Relaxed crystal structures

Ti8W56Ga (R3m), no spin, relaxed in r2SCAN:
{"group": "R3m", "cell": {"a": 17.882, "c": 11.186}, "sites": [["Ga", "3a", 0, 0, 0.1364], ["Ti", "3a", 0, 0, 0.9464], ["W", "3a", 0, 0, 0.3325], ["Ti", "3a", 0, 0, 0.5317], ["W", "3a", 0, 0, 0.7422], ["W", "9b", 0.9162, 0.0838, 0.0815], ["Ti", "9b", 0.8331, 0.1669, 0.1665], ["W", "9b", 0.7513, 0.2487, 0.2452], ["W", "9b", 0.0839, 0.9161, 0.1669], ["W", "9b", 0.9138, 0.0862, 0.3366], ["W", "9b", 0.8327, 0.1673, 0.4161], ["Ti", "9b", 0.1666, 0.8334, 0.3325], ["W", "9b", 0.0835, 0.9165, 0.4185], ["W", "9b", 0.9149, 0.0851, 0.5857], ["W", "9b", 0.2485, 0.7515, 0.4968], ["W", "9b", 0.1666, 0.8334, 0.5833], ["W", "9b", 0.0849, 0.9151, 0.6672], ["W", "18c", 0.7498, 0.7502, 0.2499], ["W", "18c", 0.6663, 0.5832, 0.3329], ["W", "18c", 0.5844, 0.6668, 0.4163], ["W", "18c", 0.7491, 0.749, 0.5001]]}

W64O (I-4m2), no spin, relaxed in r2SCAN:
{"group": "I-4m2", "cell": {"a": 12.716, "c": 12.708}, "sites": [["O", "2a", 0, 0, 0], ["W", "8i", 0.1387, 0, 0.0666], ["W", "8i", 0.125, 0, 0.3129], ["W", "8i", 0.1246, 0, 0.562], ["W", "8i", 0.1267, 0, 0.8087], ["W", "8i", 0.377, 0, 0.0622], ["W", "8i", 0.3754, 0, 0.3129], ["W", "8i", 0.3749, 0, 0.5627], ["W", "8i", 0.3756, 0, 0.8126], ["W", "16j", 0.1254, 0.2505, 0.063], ["W", "16j", 0.1247, 0.2499, 0.3124], ["W", "16j", 0.1248, 0.25, 0.5621], ["W", "16j", 0.1257, 0.2518, 0.8115]]}

Ti8W56Zn (R3m), no spin, relaxed in r2SCAN:
{"group": "R3m", "cell": {"a": 17.88, "c": 11.17}, "sites": [["Zn", "3a", 0, 0, 0.1255], ["Ti", "3a", 0, 0, 0.9402], ["W", "3a", 0, 0, 0.3194], ["Ti", "3a", 0, 0, 0.5223], ["W", "3a", 0, 0, 0.7363], ["W", "9b", 0.9163, 0.0837, 0.0825], ["Ti", "9b", 0.8331, 0.1669, 0.1669], ["W", "9b", 0.7512, 0.2488, 0.245], ["W", "9b", 0.0839, 0.9161, 0.1673], ["W", "9b", 0.9143, 0.0857, 0.3375], ["W", "9b", 0.8327, 0.1673, 0.4163], ["Ti", "9b", 0.1666, 0.8334, 0.3328], ["W", "9b", 0.0838, 0.9162, 0.4187], ["W", "9b", 0.915, 0.085, 0.5849], ["W", "9b", 0.2486, 0.7514, 0.4964], ["W", "9b", 0.1668, 0.8332, 0.5834], ["W", "9b", 0.0849, 0.9151, 0.6661], ["W", "18c", 0.7499, 0.7502, 0.25], ["W", "18c", 0.6661, 0.583, 0.3332], ["W", "18c", 0.5843, 0.6667, 0.4162], ["W", "18c", 0.7491, 0.7489, 0.5001]]}
